Relaxed crystal structures

La6Ge3I5 (C2/m), relaxed in r2SCAN+rVV10:
{"group": "C2/m", "cell": {"a": 19.435, "b": 4.438, "c": 14.961, "beta": 128.17}, "sites": [["La", "4i", 0.0675, 0, 0.7092], ["La", "4i", 0.1837, 0, 0.0524], ["La", "4i", 0.4509, 0, 0.8307], ["Ge", "2a", 0, 0, 0], ["Ge", "4i", 0.3731, 0, 0.1257], ["I", "2d", 0, 0.5, 0.5], ["I", "4i", 0.1312, 0, 0.3804], ["I", "4i", 0.2457, 0, 0.7355]]}

Li4La3Ge4 (Immm), relaxed in r2SCAN+rVV10:
{"group": "Immm", "cell": {"a": 14.95, "b": 6.949, "c": 4.507}, "sites": [["La", "2d", 0.5, 0, 0.5], ["La", "4e", 0.1331, 0, 0], ["Ge", "4f", 0.2129, 0.5, 0], ["Ge", "4h", 0, 0.1808, 0.5], ["Li", "8n", 0.3292, 0.1896, 0]]}

Li4LaGe2 (R-3m), relaxed in r2SCAN+rVV10:
{"group": "R-3m", "cell": {"a": 4.46, "c": 23.67}, "sites": [["La", "3a", 0, 0, 0], ["Ge", "6c", 0, 0, 0.2531], ["Li", "6c", 0, 0, 0.1395], ["Li", "6c", 0, 0, 0.4324]]}

Li4LaGe2 (R-3m), relaxed in r2SCAN:
{"group": "R-3m", "cell": {"a": 4.479, "c": 23.733}, "sites": [["La", "3a", 0, 0, 0], ["Ge", "6c", 0, 0, 0.2532], ["Li", "6c", 0, 0, 0.1393], ["Li", "6c", 0, 0, 0.4319]]}

Li5LaGe2 (R-3m), relaxed in r2SCAN+rVV10:
{"group": "R-3m", "cell": {"a": 4.494, "c": 27.006}, "sites": [["La", "3a", 0, 0, 0], ["Ge", "6c", 0, 0, 0.4054], ["Li", "6c", 0, 0, 0.1163], ["Li", "6c", 0, 0, 0.2471], ["Li", "3b", 0, 0, 0.5]]}

Li9La2Ge4 (C2/m), no spin, relaxed in r2SCAN+rVV10:
{"group": "C2/m", "cell": {"a": 16.81, "b": 4.547, "c": 9.277, "beta": 125.73}, "sites": [["La", "4i", 0.3755, 0, 0.0331], ["Ge", "4i", 0.0783, 0, 0.1631], ["Ge", "4i", 0.8483, 0, 0.252], ["Li", "4i", 0.6072, 0, 0.309], ["Li", "4i", 0.0255, 0, 0.3816], ["Li", "4i", 0.2779, 0, 0.2771], ["Li", "4i", 0.7975, 0, 0.4702], ["Li", "2d", 0, 0.5, 0.5]]}

Li6LaGe2 (P-3m1), relaxed in r2SCAN+rVV10:
{"group": "P-3m1", "cell": {"a": 4.505, "c": 10.091}, "sites": [["La", "1a", 0, 0, 0], ["Ge", "2d", "1/3", "2/3", 0.1865], ["Li", "2d", "1/3", "2/3", 0.7675], ["Li", "2c", 0, 0, 0.3162], ["Li", "2d", "1/3", "2/3", 0.4398]]}

Li7LaGe2 (R-3m), no spin, relaxed in r2SCAN+rVV10:
{"group": "R-3m", "cell": {"a": 4.503, "c": 33.475}, "sites": [["La", "3a", 0, 0, 0], ["Ge", "6c", 0, 0, 0.2768], ["Li", "6c", 0, 0, 0.0966], ["Li", "6c", 0, 0, 0.2004], ["Li", "6c", 0, 0, 0.4035], ["Li", "3b", 0, 0, 0.5]]}

Li2La2Ge3 (Cmcm), relaxed in r2SCAN:
{"group": "Cmcm", "cell": {"a": 4.548, "b": 19.031, "c": 7.037}, "sites": [["La", "4c", 0, 0.4477, 0.25], ["La", "4c", 0, 0.66, 0.25], ["Ge", "8f", 0, 0.0603, 0.071], ["Ge", "4c", 0, 0.28, 0.25], ["Li", "8f", 0, 0.1896, 0.5616]]}

Li6LaGe2 (R-3m), no spin, relaxed in r2SCAN+rVV10:
{"group": "R-3m", "cell": {"a": 4.453, "c": 33.309}, "sites": [["La", "3a", 0, 0, 0], ["Ge", "6c", 0, 0, 0.2752], ["Li", "6c", 0, 0, 0.0938], ["Li", "6c", 0, 0, 0.197], ["Li", "6c", 0, 0, 0.4062]]}

Li7LaGe2 (R-3m), relaxed in r2SCAN+rVV10:
{"group": "R-3m", "cell": {"a": 4.504, "c": 33.469}, "sites": [["La", "3a", 0, 0, 0], ["Ge", "6c", 0, 0, 0.2768], ["Li", "6c", 0, 0, 0.0966], ["Li", "6c", 0, 0, 0.2004], ["Li", "6c", 0, 0, 0.4035], ["Li", "3b", 0, 0, 0.5]]}
